Relaxed structures from a DFT study of AlMe2Cl adsorbed on Si(111), with one H on each top Si atom

They can include metastable forms and reference structures, such as a clean host or a free molecule. Learned potentials proposed many of the starting structures, and made any amorphous part.

A slab (AlC2ClH24Si54), relaxed in r2SCAN+rVV10 with the first 27 atoms held:
82
Lattice="11.531 0 0 -5.7655 9.9862 0 0 0 31" pbc="T T F"
H 1.922 1.11 5
H 5.766 1.11 5
H 9.609 1.11 5
H 0 4.438 5
H 3.844 4.438 5
H 7.687 4.438 5
H -1.922 7.767 5
H 1.922 7.767 5
H 5.766 7.767 5
Si 1.922 1.11 6.496
Si 5.766 1.11 6.496
Si 9.609 1.11 6.496
Si 0 4.438 6.496
Si 3.844 4.438 6.496
Si 7.687 4.438 6.496
Si -1.922 7.767 6.496
Si 1.922 7.767 6.496
Si 5.766 7.767 6.496
Si 0 0 7.28
Si 3.844 0 7.28
Si 7.687 0 7.28
Si -1.922 3.329 7.28
Si 1.922 3.329 7.28
Si 5.766 3.329 7.28
Si -3.844 6.657 7.28
Si 0 6.657 7.28
Si 3.844 6.657 7.28
Si 0.001 0 9.63
Si 3.847 0 9.626
Si 7.689 0.002 9.628
Si -1.922 3.328 9.628
Si 1.922 3.328 9.627
Si 5.765 3.33 9.631
Si 0 6.657 9.627
Si 3.846 6.655 9.632
Si 7.686 6.654 9.632
Si 0.001 2.219 10.414
Si 3.845 2.217 10.412
Si 7.687 2.22 10.417
Si -1.921 5.546 10.413
Si 1.921 5.547 10.411
Si 5.765 5.546 10.434
Si -3.839 8.876 10.412
Si 0.004 8.876 10.41
Si 3.844 8.876 10.418
Si 0 2.22 12.764
Si 3.846 2.216 12.761
Si 7.685 2.222 12.768
Si -1.921 5.543 12.761
Si 1.921 5.542 12.758
Si 5.763 5.525 12.797
Si -3.821 8.883 12.764
Si 0.007 8.88 12.758
Si 3.831 8.885 12.775
Si 1.923 1.115 13.529
Si 5.766 1.108 13.532
Si 9.609 1.119 13.533
Si 0.001 4.438 13.528
Si 3.826 4.426 13.541
Si 7.7 4.434 13.55
Si -1.904 7.76 13.523
Si 1.917 7.756 13.53
Si 5.774 7.771 13.468
H 1.921 1.117 15.024
H 5.763 1.104 15.027
H 9.606 1.127 15.026
H 0.003 4.439 15.023
H 3.787 4.4 15.03
H 7.72 4.428 15.042
H 1.901 7.748 15.024
H -1.884 7.763 15.014
H 5.792 7.823 14.986
H 3.511 8.71 16.589
H -3.528 9.087 16.628
H -3.13 7.408 17.018
Al 5.853 7.723 16.994
Cl 5.44 5.631 17.066
H 4.623 9.967 17.143
C -3.817 8.227 17.238
C 4.343 8.918 17.266
H -3.651 8.516 18.282
H 3.955 8.802 18.284

A slab (AlC2ClH24Si54), relaxed in r2SCAN+rVV10 with the first 27 atoms held:
82
Lattice="11.531 0 0 -5.7655 9.9862 0 0 0 31" pbc="T T F"
H 1.922 1.11 5
H 5.766 1.11 5
H 9.609 1.11 5
H 0 4.438 5
H 3.844 4.438 5
H 7.687 4.438 5
H -1.922 7.767 5
H 1.922 7.767 5
H 5.766 7.767 5
Si 1.922 1.11 6.496
Si 5.766 1.11 6.496
Si 9.609 1.11 6.496
Si 0 4.438 6.496
Si 3.844 4.438 6.496
Si 7.687 4.438 6.496
Si -1.922 7.767 6.496
Si 1.922 7.767 6.496
Si 5.766 7.767 6.496
Si 0 0 7.28
Si 3.844 0 7.28
Si 7.687 0 7.28
Si -1.922 3.329 7.28
Si 1.922 3.329 7.28
Si 5.766 3.329 7.28
Si -3.844 6.657 7.28
Si 0 6.657 7.28
Si 3.844 6.657 7.28
Si 0.001 0 9.627
Si 7.688 0.001 9.63
Si -1.922 3.329 9.629
Si 1.924 3.331 9.628
Si 5.766 3.331 9.629
Si 0.001 6.654 9.632
Si 3.845 6.657 9.633
Si 7.686 6.655 9.63
Si -1.925 9.985 9.624
Si 0.003 2.22 10.408
Si 3.845 2.216 10.406
Si 7.687 2.22 10.417
Si -1.922 5.547 10.419
Si 1.924 5.549 10.428
Si 5.766 5.547 10.425
Si -3.845 8.874 10.412
Si -0.002 8.877 10.407
Si 3.846 8.877 10.419
Si 0.008 2.22 12.755
Si 3.843 2.214 12.751
Si 7.689 2.222 12.769
Si -1.922 5.545 12.771
Si 1.93 5.53 12.788
Si 5.765 5.546 12.78
Si -3.848 8.875 12.761
Si -0.019 8.885 12.758
Si 3.864 8.889 12.775
Si 1.925 1.107 13.524
Si 5.764 1.114 13.526
Si 9.617 1.124 13.527
Si -0.003 4.431 13.536
Si 3.856 4.418 13.543
Si 7.689 4.438 13.54
Si -1.93 7.765 13.529
Si 1.92 7.777 13.464
Si 5.773 7.763 13.548
H 1.926 1.112 15.019
H 5.748 1.108 15.021
H 9.637 1.145 15.018
H -0.005 4.404 15.03
H 3.858 4.365 15.031
H 7.694 4.433 15.034
H -1.937 7.775 15.022
H 1.884 7.825 14.981
H 5.785 7.781 15.04
H -0.042 6.286 16.59
H 7.659 0.387 16.657
Cl 3.582 6.402 17.045
Al 1.989 7.82 16.978
H 3.55 9.859 17.009
H -0.57 7.891 17.105
C 2.499 9.677 17.244
C 0.193 7.123 17.25
H 0.09 6.754 18.276
H 2.353 9.944 18.296

A slab (AlC2ClH24Si54), relaxed in r2SCAN+rVV10 with the first 27 atoms held:
82
Lattice="11.531 0 0 -5.7655 9.9862 0 0 0 31" pbc="T T F"
H 1.922 1.11 5
H 5.766 1.11 5
H 9.609 1.11 5
H 0 4.438 5
H 3.844 4.438 5
H 7.687 4.438 5
H -1.922 7.767 5
H 1.922 7.767 5
H 5.766 7.767 5
Si 1.922 1.11 6.496
Si 5.766 1.11 6.496
Si 9.609 1.11 6.496
Si 0 4.438 6.496
Si 3.844 4.438 6.496
Si 7.687 4.438 6.496
Si -1.922 7.767 6.496
Si 1.922 7.767 6.496
Si 5.766 7.767 6.496
Si 0 0 7.28
Si 3.844 0 7.28
Si 7.687 0 7.28
Si -1.922 3.329 7.28
Si 1.922 3.329 7.28
Si 5.766 3.329 7.28
Si -3.844 6.657 7.28
Si 0 6.657 7.28
Si 3.844 6.657 7.28
Si 3.845 0.002 9.624
Si 11.529 0.001 9.631
Si -1.921 3.329 9.629
Si 1.921 3.331 9.63
Si 5.765 3.329 9.627
Si -3.843 6.655 9.631
Si 0.002 6.655 9.629
Si 3.843 6.656 9.633
Si 1.923 9.984 9.628
Si 0.001 2.22 10.419
Si 3.844 2.22 10.411
Si 7.688 2.217 10.408
Si -1.919 5.547 10.418
Si 1.923 5.547 10.427
Si 5.766 5.547 10.421
Si -3.842 8.877 10.408
Si -0.002 8.876 10.406
Si 3.844 8.874 10.425
Si 0 2.221 12.771
Si 3.846 2.221 12.758
Si 7.685 2.213 12.754
Si -1.918 5.545 12.77
Si 1.924 5.549 12.782
Si 5.766 5.524 12.778
Si -3.826 8.886 12.758
Si 0 8.879 12.751
Si 3.825 8.88 12.784
Si 1.926 1.116 13.527
Si 5.764 1.107 13.523
Si 9.606 1.117 13.532
Si 0.003 4.437 13.54
Si 3.839 4.428 13.547
Si 7.698 4.425 13.528
Si -1.913 7.766 13.525
Si 1.904 7.767 13.544
Si 5.775 7.765 13.465
H 1.937 1.115 15.02
H 5.766 1.106 15.018
H 9.581 1.133 15.025
H -0.003 4.434 15.035
H 3.851 4.398 15.039
H 7.704 4.397 15.02
H -1.907 7.786 15.02
H 1.863 7.795 15.032
H 5.827 7.784 14.982
H -3.473 6.58 16.586
H 10.937 0.155 16.704
Cl 3.779 6.829 17.011
Al 5.75 7.649 16.98
H -4.636 9.943 17.049
H 6.885 5.351 17.073
C 7.202 6.382 17.237
C 5.897 9.564 17.282
H 7.57 6.451 18.267
H 5.706 9.786 18.338

A slab (AlC2ClH24Si54), relaxed in r2SCAN+rVV10 with the first 27 atoms held:
82
Lattice="11.531 0 0 -5.7655 9.9862 0 0 0 31" pbc="T T F"
H 1.922 1.11 5
H 5.766 1.11 5
H 9.609 1.11 5
H 0 4.438 5
H 3.844 4.438 5
H 7.687 4.438 5
H -1.922 7.767 5
H 1.922 7.767 5
H 5.766 7.767 5
Si 1.922 1.11 6.496
Si 5.766 1.11 6.496
Si 9.609 1.11 6.496
Si 0 4.438 6.496
Si 3.844 4.438 6.496
Si 7.687 4.438 6.496
Si -1.922 7.767 6.496
Si 1.922 7.767 6.496
Si 5.766 7.767 6.496
Si 0 0 7.28
Si 3.844 0 7.28
Si 7.687 0 7.28
Si -1.922 3.329 7.28
Si 1.922 3.329 7.28
Si 5.766 3.329 7.28
Si -3.844 6.657 7.28
Si 0 6.657 7.28
Si 3.844 6.657 7.28
Si 0 0 9.628
Si 7.688 0 9.628
Si -1.921 3.329 9.628
Si 1.921 3.332 9.632
Si 5.766 3.328 9.631
Si -3.841 6.654 9.628
Si 0.004 6.659 9.629
Si 3.845 6.658 9.632
Si -1.925 9.985 9.626
Si 0 2.22 10.416
Si 3.842 2.217 10.413
Si 7.689 2.217 10.415
Si -1.916 5.548 10.413
Si 1.924 5.55 10.428
Si 5.768 5.546 10.42
Si -3.845 8.872 10.411
Si -0.002 8.88 10.409
Si 3.845 8.877 10.417
Si -0.001 2.22 12.767
Si 3.84 2.199 12.767
Si 7.692 2.217 12.765
Si -1.911 5.551 12.761
Si 1.91 5.566 12.789
Si 5.786 5.553 12.776
Si -3.846 8.866 12.759
Si -0.005 8.881 12.755
Si 3.843 8.878 12.767
Si 1.912 1.095 13.524
Si 5.771 1.109 13.531
Si 9.612 1.109 13.533
Si 0 4.434 13.544
Si 3.848 4.433 13.473
Si 7.708 4.434 13.527
Si -1.92 7.768 13.528
Si 1.915 7.791 13.537
Si 5.762 7.771 13.54
H 1.905 1.07 15.015
H 5.766 1.107 15.027
H 9.611 1.111 15.028
H -0.009 4.434 15.038
H 3.869 4.401 14.992
H 7.736 4.434 15.018
H -1.919 7.77 15.023
H 1.892 7.831 15.024
H 5.768 7.774 15.035
H 6.205 5.42 16.734
H 1.831 2.861 16.76
H 3.322 1.912 16.857
H 6.306 3.66 16.893
Al 3.854 4.421 17.014
C 2.81 2.799 17.239
C 5.78 4.552 17.243
Cl 2.773 6.251 17.176
H 2.629 2.629 18.306
H 6.012 4.665 18.307
